Relaxed structures: Pnma TcP3(100) on P63/mmc MoTe2(0001)

2 cells of TcP3(100) on 3 of MoTe2(0001), with [01-1] along [1-100]; the film is strained by +3.7% and −1.1% in the plane and −0.7% along its normal. The learned potential PET-MAD placed the film on the substrate, for up to three pairs of terminations. DFT then relaxed up to 6 Å on each side of the interface, with the rest of the substrate held and the rest of the film rigid, and the same atoms of each slab alone.

The interface (12 Mo, 36 P, 12 Tc and 24 Te atoms), relaxed in r2SCAN+rVV10:
84
Lattice="0 6.1415 0 -5.3187 -3.0708 0 0 0 64" pbc="T T F"
Te -3.551 -2.047 7.718
Te -1.778 1.024 7.718
Te -0.005 4.094 7.718
Mo -1.78 -1.023 9.508
Mo -3.553 2.048 9.508
Mo -0.007 2.048 9.508
Te -3.552 -2.047 11.302
Te -1.779 1.024 11.302
Te -0.006 4.094 11.302
Te -1.773 -1.024 14.78
Te -3.546 2.047 14.78
Te 0 2.047 14.78
Mo -3.546 -2.047 16.575
Mo -1.773 1.024 16.575
Mo 0 4.094 16.575
Te -1.773 -1.024 18.37
Te -3.546 2.047 18.37
Te 0 2.047 18.37
Te -3.546 -2.047 21.899
Te -1.773 1.024 21.899
Te 0 4.094 21.899
Mo -1.773 -1.024 23.695
Mo -3.546 2.047 23.695
Mo 0 2.047 23.695
Te -3.546 -2.047 25.49
Te -1.773 1.024 25.49
Te 0 4.094 25.49
Te -0.04 1.99 28.95
Te -1.83 5.071 28.913
Te -3.582 1.995 28.983
Mo -1.783 0.921 30.75
Mo -0.109 4.053 30.721
Mo -3.564 4.078 30.753
Te -3.601 1.964 32.452
Te -0.033 2.027 32.517
Te -1.823 5.054 32.624
P -2.001 1.66 35.14
P -4.689 3.218 35.128
Tc -2.535 3.859 36.019
Tc -5.178 -0.742 36.051
P -2.959 0.044 36.397
P -0.302 4.651 36.386
P -0.386 1.431 38.019
P -3.053 2.958 37.998
P -2.496 0.845 38.401
P -5.16 2.381 38.395
P -5.232 -0.826 40.02
P -2.575 3.781 40.007
Tc -3.042 -0.093 40.49
Tc -0.382 4.513 40.49
P -0.822 0.655 41.337
P -3.482 2.19 41.337
P -3.483 -0.878 42.686
P -0.824 3.728 42.686
Tc -0.381 1.443 43.532
Tc -3.041 2.978 43.532
P -2.581 0.702 44.013
P -5.241 2.237 44.013
P -5.162 -0.664 45.634
P -2.503 3.942 45.634
P -3.061 -0.098 46.009
P -0.402 4.508 46.009
P -0.323 1.602 47.628
P -2.982 3.138 47.628
Tc -2.519 0.863 48.109
Tc -5.178 2.398 48.109
P -4.739 0.113 48.957
P -2.08 4.719 48.957
P -2.079 1.648 50.306
P -4.738 3.183 50.306
Tc -5.177 -0.675 51.153
Tc -2.517 3.931 51.153
P -2.98 0.064 51.634
P -0.321 4.67 51.634
P -0.387 1.493 53.251
P -3.046 3.029 53.251
P -2.493 0.913 53.613
P -5.153 2.448 53.613
P -5.241 -0.777 55.278
P -2.582 3.829 55.278
Tc -3.003 0.026 55.578
Tc -0.343 4.632 55.578
P -0.878 0.642 56.423
P -3.537 2.177 56.423

The strained slab of Pnma TcP3(100) alone (36 P and 12 Tc atoms), relaxed in r2SCAN+rVV10:
48
Lattice="0 6.1415 0 -5.3187 -3.0708 0 0 0 34.56" pbc="T T F"
P -2.046 1.655 6.541
P -4.705 3.19 6.541
Tc -5.22 -0.773 7.507
Tc -2.56 3.833 7.507
P -2.985 0.028 7.833
P -0.326 4.634 7.833
P -0.42 1.4 9.467
P -3.079 2.935 9.467
P -2.53 0.815 9.852
P -5.189 2.351 9.852
P -5.263 -0.855 11.473
P -2.604 3.751 11.473
Tc -3.071 -0.122 11.945
Tc -0.411 4.484 11.945
P -0.851 0.626 12.792
P -3.511 2.161 12.792
P -3.513 -0.907 14.141
P -0.853 3.699 14.141
Tc -0.41 1.414 14.987
Tc -3.07 2.949 14.987
P -2.61 0.673 15.468
P -5.27 2.208 15.468
P -5.191 -0.694 17.089
P -2.532 3.913 17.089
P -3.09 -0.127 17.464
P -0.431 4.479 17.464
P -0.352 1.573 19.083
P -3.012 3.109 19.083
Tc -2.548 0.834 19.564
Tc -5.207 2.369 19.564
P -4.768 0.084 20.412
P -2.109 4.69 20.412
P -2.108 1.619 21.761
P -4.767 3.154 21.761
Tc -5.206 -0.704 22.608
Tc -2.546 3.902 22.608
P -3.009 0.035 23.089
P -0.35 4.641 23.089
P -0.416 1.464 24.706
P -3.075 3 24.706
P -2.522 0.884 25.068
P -5.182 2.419 25.068
P -5.27 -0.806 26.733
P -2.611 3.8 26.733
Tc -3.032 -0.003 27.033
Tc -0.373 4.603 27.033
P -0.907 0.613 27.878
P -3.566 2.148 27.878
